Relaxed structures from a DFT study of Ag on W's site at the 1/2⟨111⟩ 71° mixed dislocation in W (Im-3m)

They can include metastable forms and reference structures, such as a clean host or a free molecule. Learned potentials proposed many of the starting structures, and made any amorphous part.

The defect in the dipole's cell (AgW608), relaxed in PBEsol with the first 414 atoms held:
609
Lattice="37.532 0 -0.4553 1.2473 31.2353 0.4388 0 0 8.1959" pbc="T T T"
W 36.922 8.81 -0.157
W 33.022 10.916 -0.154
W 36.726 13.341 -0.213
W 25.342 1.913 -0.13
W 33.29 2.059 -0.055
W 29.279 4.149 -0.1
W 21.42 4.219 -0.142
W 37.208 4.397 -0.07
W 25.363 6.362 -0.116
W 33.159 6.452 -0.11
W 17.566 6.561 -0.118
W 29.231 8.595 -0.12
W 21.526 8.669 -0.101
W 25.385 10.83 -0.106
W 17.797 11.057 -0.054
W 21.614 13.177 -0.065
W 37.399 0.061 0.01
W 13.908 8.953 -0.039
W 6.756 9.249 0.12
W 10.371 11.446 0.058
W 6.653 13.708 0.131
W 2.994 11.273 0.212
W 22.564 31.059 0.244
W 3.523 6.744 0.343
W 3.838 2.419 0.469
W 7.911 0.322 0.568
W 7.907 4.784 0.565
W 15.943 0.062 0.672
W 20.04 2.066 0.737
W 11.978 2.424 0.666
W 35.546 11.012 0.735
W 27.98 1.911 0.811
W 24.043 4.155 0.781
W 31.907 4.207 0.823
W 16.131 4.413 0.751
W 27.957 6.356 0.797
W 20.171 6.474 0.792
W 35.771 6.537 0.798
W 12.288 6.76 0.789
W 24.091 8.611 0.802
W 31.803 8.641 0.783
W 16.423 8.842 0.838
W 27.934 10.818 0.79
W 20.313 10.959 0.836
W 35.968 2.169 0.872
W 12.826 11.303 0.92
W 16.62 13.393 0.892
W 16.709 17.959 0.935
W 9.076 9.259 1.008
W 9.16 13.718 0.997
W 12.926 15.843 0.955
W 9.161 18.182 1.005
W 5.337 20.39 1.029
W 12.977 20.359 0.983
W 16.852 22.491 0.982
W 9.16 22.655 1.008
W 13.052 24.835 1.013
W 5.264 24.85 1.003
W 17.036 26.93 1.043
W 9.16 27.111 1.008
W 5.193 29.272 0.968
W 13.122 29.267 1.047
W 5.451 11.428 1.072
W 1.678 13.475 1.123
W 5.385 15.907 1.051
W 1.912 8.925 1.174
W 2.36 4.516 1.311
W 6.277 6.861 1.318
W 2.561 0.18 1.399
W 6.558 2.53 1.437
W 10.575 0.283 1.526
W 14.682 2.297 1.61
W 10.719 4.663 1.593
W 22.698 1.971 1.667
W 30.627 1.967 1.747
W 26.66 4.128 1.707
W 18.784 4.309 1.671
W 34.549 4.293 1.742
W 22.768 6.404 1.702
W 30.556 6.389 1.712
W 14.949 6.658 1.708
W 26.66 8.584 1.707
W 18.968 8.748 1.732
W 34.368 8.715 1.682
W 30.483 10.849 1.685
W 22.843 10.88 1.731
W 11.452 9.096 1.848
W 15.3 11.17 1.795
W 19.111 13.28 1.779
W 15.421 15.735 1.838
W 7.911 11.514 1.931
W 11.654 13.638 1.864
W 7.902 15.95 1.929
W 11.69 18.141 1.892
W 15.507 20.279 1.878
W 7.886 20.421 1.924
W 4.017 22.598 1.932
W 11.729 22.629 1.912
W 15.649 24.765 1.923
W 7.863 24.883 1.917
W 3.912 27.032 1.891
W 11.777 27.084 1.933
W 7.839 29.327 1.903
W 4.376 9.074 2.019
W 4.16 13.613 1.998
W 4.102 18.114 1.963
W 15.78 29.173 1.978
W 19.877 31.177 2.043
W 0.517 11.131 2.072
W 0.861 6.637 2.158
W 35.952 31.177 2.249
W 5.245 0.282 2.342
W 1.129 2.289 2.257
W 5.096 4.655 2.27
W 9.261 2.533 2.429
W 13.256 0.18 2.469
W 17.369 2.176 2.541
W 9.531 6.867 2.54
W 36.726 13.341 2.519
W 25.342 1.913 2.602
W 29.279 4.149 2.632
W 21.42 4.219 2.59
W 13.451 4.529 2.555
W 25.363 6.362 2.616
W 33.159 6.452 2.622
W 17.566 6.561 2.614
W 29.231 8.595 2.612
W 21.526 8.669 2.631
W 36.922 8.81 2.575
W 25.385 10.83 2.626
W 33.022 10.916 2.578
W 37.399 0.061 2.742
W 33.29 2.059 2.677
W 37.208 4.397 2.662
W 13.908 8.953 2.693
W 17.797 11.057 2.678
W 21.614 13.177 2.667
W 14.137 13.515 2.74
W 17.91 15.619 2.723
W 10.371 11.446 2.79
W 10.42 15.925 2.807
W 14.206 18.062 2.78
W 6.628 18.173 2.849
W 18.023 20.182 2.768
W 10.435 20.409 2.82
W 6.588 22.644 2.835
W 14.294 22.57 2.815
W 18.254 24.677 2.832
W 2.66 24.786 2.824
W 10.456 24.877 2.831
W 6.541 27.09 2.815
W 2.529 29.18 2.769
W 10.478 29.326 2.844
W 6.756 9.249 2.852
W 2.994 11.273 2.944
W 6.653 13.708 2.863
W 2.88 15.809 2.904
W 2.798 20.323 2.869
W 14.401 27.02 2.856
W 18.451 29.062 2.905
W 22.564 31.059 2.976
W 3.523 6.744 3.075
W 3.838 2.419 3.201
W 7.911 0.322 3.3
W 7.907 4.784 3.297
W 15.943 0.062 3.404
W 11.978 2.424 3.398
W 27.98 1.911 3.543
W 20.04 2.066 3.469
W 24.043 4.155 3.513
W 16.131 4.413 3.483
W 27.957 6.356 3.529
W 20.171 6.474 3.524
W 35.771 6.537 3.53
W 12.288 6.76 3.521
W 24.091 8.611 3.534
W 31.803 8.641 3.515
W 27.934 10.818 3.522
W 35.546 11.012 3.467
W 35.968 2.169 3.604
W 31.907 4.207 3.555
W 16.423 8.842 3.57
W 20.313 10.959 3.568
W 16.62 13.393 3.624
W 9.076 9.259 3.741
W 12.826 11.303 3.652
W 9.16 13.718 3.729
W 12.926 15.843 3.687
W 16.709 17.959 3.667
W 9.161 18.182 3.737
W 12.977 20.359 3.715
W 16.852 22.491 3.714
W 9.16 22.655 3.74
W 13.052 24.835 3.745
W 5.264 24.85 3.735
W 9.16 27.111 3.74
W 5.193 29.272 3.7
W 5.451 11.428 3.804
W 5.385 15.907 3.783
W 5.337 20.39 3.761
W 17.036 26.93 3.775
W 13.122 29.267 3.779
W 1.912 8.925 3.906
W 1.678 13.475 3.855
W 2.36 4.516 4.043
W 6.277 6.861 4.05
W 2.561 0.18 4.131
W 6.558 2.53 4.169
W 10.576 0.283 4.258
W 14.682 2.297 4.342
W 10.719 4.663 4.325
W 22.698 1.971 4.399
W 26.66 4.128 4.439
W 18.784 4.309 4.403
W 22.768 6.404 4.434
W 30.556 6.389 4.444
W 14.949 6.658 4.44
W 26.66 8.584 4.439
W 34.368 8.715 4.414
W 30.483 10.849 4.417
W 30.627 1.967 4.479
W 34.549 4.293 4.474
W 18.968 8.748 4.464
W 22.843 10.88 4.463
W 15.3 11.17 4.526
W 19.111 13.28 4.511
W 11.452 9.096 4.58
W 11.655 13.638 4.596
W 15.421 15.735 4.57
W 11.69 18.141 4.624
W 15.507 20.279 4.61
W 11.729 22.629 4.644
W 7.863 24.883 4.649
W 3.912 27.032 4.623
W 7.839 29.327 4.635
W 7.911 11.514 4.663
W 4.16 13.613 4.73
W 7.902 15.95 4.661
W 4.102 18.114 4.695
W 7.886 20.421 4.656
W 4.017 22.598 4.664
W 15.649 24.765 4.655
W 11.777 27.084 4.665
W 15.78 29.173 4.71
W 4.376 9.074 4.751
W 0.517 11.131 4.804
W 19.877 31.177 4.775
W 0.861 6.637 4.89
W 1.129 2.289 4.989
W 5.096 4.655 5.002
W 35.952 31.177 4.981
W 5.245 0.282 5.074
W 13.256 0.18 5.201
W 9.261 2.533 5.161
W 25.342 1.913 5.334
W 17.369 2.176 5.273
W 21.42 4.219 5.322
W 13.451 4.529 5.287
W 25.363 6.362 5.348
W 17.566 6.561 5.346
W 9.53 6.866 5.272
W 29.231 8.595 5.344
W 36.922 8.81 5.307
W 33.022 10.916 5.31
W 36.726 13.341 5.251
W 33.29 2.059 5.409
W 29.279 4.149 5.364
W 37.207 4.397 5.394
W 33.159 6.452 5.354
W 21.526 8.669 5.363
W 13.908 8.953 5.425
W 25.385 10.83 5.358
W 17.797 11.057 5.41
W 21.614 13.177 5.399
W 37.399 0.061 5.474
W 10.371 11.446 5.522
W 14.137 13.515 5.472
W 17.91 15.619 5.455
W 10.42 15.925 5.539
W 14.206 18.062 5.511
W 18.023 20.182 5.5
W 14.294 22.57 5.547
W 6.541 27.09 5.547
W 2.529 29.18 5.501
W 6.756 9.249 5.584
W 6.653 13.708 5.595
W 2.88 15.809 5.636
W 6.628 18.173 5.581
W 2.798 20.323 5.601
W 10.435 20.409 5.552
W 6.588 22.644 5.567
W 18.254 24.677 5.564
W 2.66 24.786 5.556
W 10.456 24.877 5.563
W 14.401 27.02 5.588
W 18.451 29.062 5.637
W 10.478 29.326 5.576
W 2.994 11.273 5.676
W 22.564 31.059 5.708
W 3.523 6.744 5.807
W 3.838 2.419 5.933
W 7.911 0.322 6.032
W 7.907 4.784 6.029
W 15.943 0.062 6.136
W 11.978 2.424 6.13
W 20.04 2.066 6.201
W 24.043 4.155 6.245
W 16.131 4.413 6.215
W 31.803 8.641 6.246
W 35.546 11.012 6.199
W 27.98 1.911 6.275
W 35.968 2.169 6.336
W 31.907 4.207 6.287
W 27.957 6.356 6.261
W 20.171 6.474 6.256
W 35.771 6.537 6.262
W 12.288 6.76 6.253
W 24.091 8.611 6.266
W 16.423 8.842 6.302
W 27.934 10.818 6.254
W 20.313 10.959 6.3
W 12.826 11.303 6.384
W 16.62 13.393 6.356
W 12.926 15.843 6.419
W 16.709 17.959 6.399
W 12.977 20.359 6.447
W 16.852 22.491 6.446
W 5.193 29.272 6.432
W 9.076 9.26 6.472
W 5.451 11.428 6.536
W 9.16 13.718 6.46
W 5.385 15.907 6.515
W 9.161 18.182 6.469
W 5.337 20.39 6.493
W 9.16 22.655 6.472
W 13.052 24.835 6.477
W 5.264 24.85 6.467
W 17.036 26.93 6.507
W 9.16 27.111 6.472
W 13.122 29.267 6.511
W 1.912 8.925 6.638
W 1.678 13.475 6.587
W 2.36 4.516 6.775
W 6.277 6.861 6.782
W 2.561 0.18 6.863
W 6.558 2.53 6.901
W 10.575 0.283 6.99
W 22.698 1.971 7.132
W 14.682 2.297 7.074
W 18.784 4.309 7.135
W 10.719 4.663 7.057
W 34.368 8.715 7.146
W 30.483 10.849 7.149
W 30.627 1.967 7.211
W 26.66 4.128 7.171
W 34.549 4.293 7.206
W 22.768 6.404 7.166
W 30.556 6.389 7.176
W 14.949 6.658 7.172
W 26.66 8.584 7.171
W 18.968 8.748 7.196
W 22.843 10.88 7.195
W 19.111 13.28 7.243
W 11.452 9.096 7.312
W 15.3 11.17 7.259
W 11.654 13.638 7.328
W 15.421 15.735 7.302
W 15.507 20.279 7.342
W 7.911 11.514 7.395
W 7.902 15.95 7.393
W 4.102 18.114 7.427
W 11.69 18.141 7.356
W 7.886 20.421 7.388
W 4.017 22.598 7.396
W 11.729 22.629 7.376
W 15.649 24.765 7.387
W 7.863 24.883 7.381
W 3.912 27.032 7.355
W 11.777 27.084 7.397
W 15.78 29.173 7.442
W 7.839 29.327 7.367
W 4.376 9.074 7.483
W 0.517 11.131 7.536
W 4.16 13.613 7.462
W 19.877 31.177 7.507
W 0.861 6.637 7.622
W 1.129 2.289 7.721
W 5.096 4.655 7.734
W 35.952 31.177 7.713
W 5.245 0.282 7.806
W 13.256 0.18 7.933
W 9.261 2.532 7.893
W 17.369 2.176 8.005
W 13.451 4.529 8.019
W 9.531 6.866 8.004
W 14.137 13.515 8.204
W 17.91 15.619 8.187
W 14.206 18.062 8.244
W 18.023 20.182 8.232
W 2.529 29.18 8.234
W 10.42 15.925 8.271
W 6.628 18.173 8.313
W 2.798 20.323 8.333
W 10.435 20.409 8.284
W 6.588 22.644 8.299
W 14.294 22.57 8.279
W 18.254 24.677 8.296
W 2.66 24.786 8.288
W 10.456 24.877 8.295
W 14.401 27.02 8.32
W 6.541 27.09 8.279
W 10.478 29.326 8.308
W 2.88 15.809 8.368
W 18.451 29.062 8.369
W 29.191 13.067 -0.134
W 26.248 24.38 0.169
W 22.367 26.711 0.158
W 26.556 28.708 0.279
W 30.708 26.569 0.432
W 30.573 30.957 0.37
W 34.688 28.946 0.456
W 35.305 20.104 0.649
W 34.953 24.601 0.559
W 35.433 15.553 0.691
W 31.662 17.622 0.727
W 31.486 22.152 0.746
W 24.13 13.099 0.822
W 31.717 13.124 0.752
W 27.919 15.29 0.786
W 24.171 17.608 0.846
W 27.913 19.715 0.786
W 20.4 15.504 0.876
W 20.523 20.069 0.918
W 24.378 22.147 0.864
W 1.451 22.523 1.034
W 20.871 24.58 1.004
W 1.269 26.945 0.973
W 1.591 18.018 1.08
W 25.093 26.581 1.117
W 21.137 28.943 1.103
W 25.244 30.958 1.187
W 29.259 28.707 1.27
W 33.259 31.059 1.315
W 29.511 24.351 1.364
W 33.448 26.715 1.401
W 37.382 29.069 1.387
W 37.808 20.226 1.527
W 37.579 24.701 1.463
W 34.229 13.221 1.636
W 37.921 15.684 1.57
W 34.143 17.76 1.598
W 30.37 19.815 1.638
W 33.919 22.309 1.554
W 26.658 13.057 1.71
W 30.436 15.331 1.667
W 26.663 17.521 1.718
W 26.776 21.985 1.669
W 22.894 15.397 1.758
W 19.202 17.846 1.821
W 23.002 19.939 1.791
W 19.399 22.396 1.875
W 23.529 24.479 1.923
W 19.688 26.826 1.962
W 23.841 28.816 2.047
W 27.908 26.454 2.131
W 27.908 30.917 2.142
W 31.98 28.819 2.24
W 36.14 26.839 2.331
W 36.432 22.427 2.423
W 32.286 24.494 2.376
W 32.94 15.427 2.545
W 36.626 17.896 2.476
W 32.832 19.956 2.517
W 29.192 13.067 2.598
W 25.4 15.315 2.64
W 29.169 17.529 2.588
W 25.458 19.799 2.648
W 29.088 21.985 2.619
W 21.687 17.726 2.705
W 21.914 22.286 2.751
W 26.293 24.374 2.896
W 22.368 26.71 2.89
W 26.557 28.708 3.011
W 30.574 30.957 3.101
W 30.713 26.58 3.16
W 34.688 28.946 3.187
W 34.953 24.6 3.292
W 35.434 15.553 3.423
W 35.305 20.107 3.381
W 31.717 13.124 3.484
W 27.918 15.289 3.517
W 31.658 17.631 3.455
W 27.915 19.728 3.517
W 31.447 22.153 3.46
W 24.131 13.1 3.554
W 20.4 15.505 3.607
W 24.17 17.603 3.579
W 20.522 20.069 3.649
W 24.385 22.147 3.586
W 20.872 24.581 3.736
W 1.269 26.945 3.705
W 1.591 18.017 3.812
W 1.451 22.524 3.766
W 25.104 26.574 3.846
W 21.137 28.942 3.835
W 25.244 30.958 3.919
W 29.26 28.71 4.003
W 33.258 31.058 4.048
W 29.512 24.398 4.082
W 33.452 26.718 4.136
W 37.381 29.069 4.119
W 37.578 24.702 4.196
W 37.921 15.684 4.302
W 34.14 17.759 4.331
W 37.806 20.225 4.26
W 33.901 22.311 4.289
W 26.659 13.057 4.442
W 34.229 13.22 4.369
W 30.438 15.331 4.399
W 30.371 19.81 4.384
W 26.759 21.968 4.415
W 22.894 15.397 4.49
W 26.665 17.529 4.45
W 23 19.941 4.523
W 19.202 17.846 4.553
W 19.398 22.396 4.607
W 23.537 24.476 4.653
W 19.689 26.826 4.694
W 23.841 28.816 4.777
W 27.905 26.468 4.864
W 27.909 30.917 4.875
W 31.979 28.817 4.972
W 32.288 24.491 5.104
W 36.139 26.839 5.063
W 36.626 17.896 5.208
W 32.828 19.964 5.245
W 36.431 22.427 5.154
W 29.191 13.067 5.33
W 32.941 15.427 5.276
W 29.164 17.531 5.318
W 25.401 15.316 5.371
W 21.686 17.726 5.436
W 25.452 19.796 5.382
W 29.061 22.016 5.35
W 21.915 22.288 5.478
W 26.317 24.372 5.632
W 22.369 26.71 5.62
W 26.556 28.709 5.743
W 30.575 30.958 5.833
W 30.723 26.586 5.9
W 34.688 28.947 5.92
W 34.95 24.599 6.025
W 35.303 20.106 6.112
W 31.718 13.123 6.216
W 27.918 15.289 6.249
W 35.434 15.552 6.155
W 31.66 17.624 6.188
W 31.427 22.154 6.204
W 24.13 13.1 6.286
W 20.4 15.505 6.34
W 24.169 17.604 6.311
W 27.921 19.735 6.257
W 24.37 22.147 6.325
W 20.521 20.07 6.381
W 1.269 26.945 6.437
W 1.591 18.017 6.544
W 1.451 22.524 6.498
W 20.871 24.582 6.468
W 25.1 26.578 6.575
W 21.137 28.943 6.567
W 29.259 28.71 6.735
W 25.244 30.958 6.651
W 29.473 24.41 6.767
W 33.257 31.057 6.779
W 37.579 24.701 6.927
W 33.45 26.714 6.869
W 37.382 29.069 6.851
W 37.921 15.684 7.034
W 37.806 20.226 6.991
W 33.911 22.309 7.013
W 34.229 13.221 7.101
W 30.435 15.331 7.129
W 34.141 17.763 7.062
W 30.376 19.805 7.11
W 26.721 21.984 7.133
W 26.659 13.058 7.174
W 22.895 15.397 7.222
W 26.661 17.523 7.179
W 19.202 17.846 7.285
W 22.999 19.938 7.256
W 19.4 22.396 7.339
W 23.526 24.482 7.383
W 19.689 26.826 7.426
W 23.84 28.817 7.51
W 27.897 26.458 7.601
W 27.908 30.918 7.607
W 31.98 28.819 7.707
W 32.276 24.478 7.839
W 36.139 26.84 7.795
W 36.627 17.896 7.94
W 36.43 22.427 7.886
W 32.94 15.428 8.007
W 29.168 17.525 8.05
W 32.829 19.96 7.979
W 25.401 15.316 8.105
W 25.46 19.804 8.11
Ag 29.066 22.073 8.104
W 21.686 17.725 8.168
W 21.917 22.286 8.215
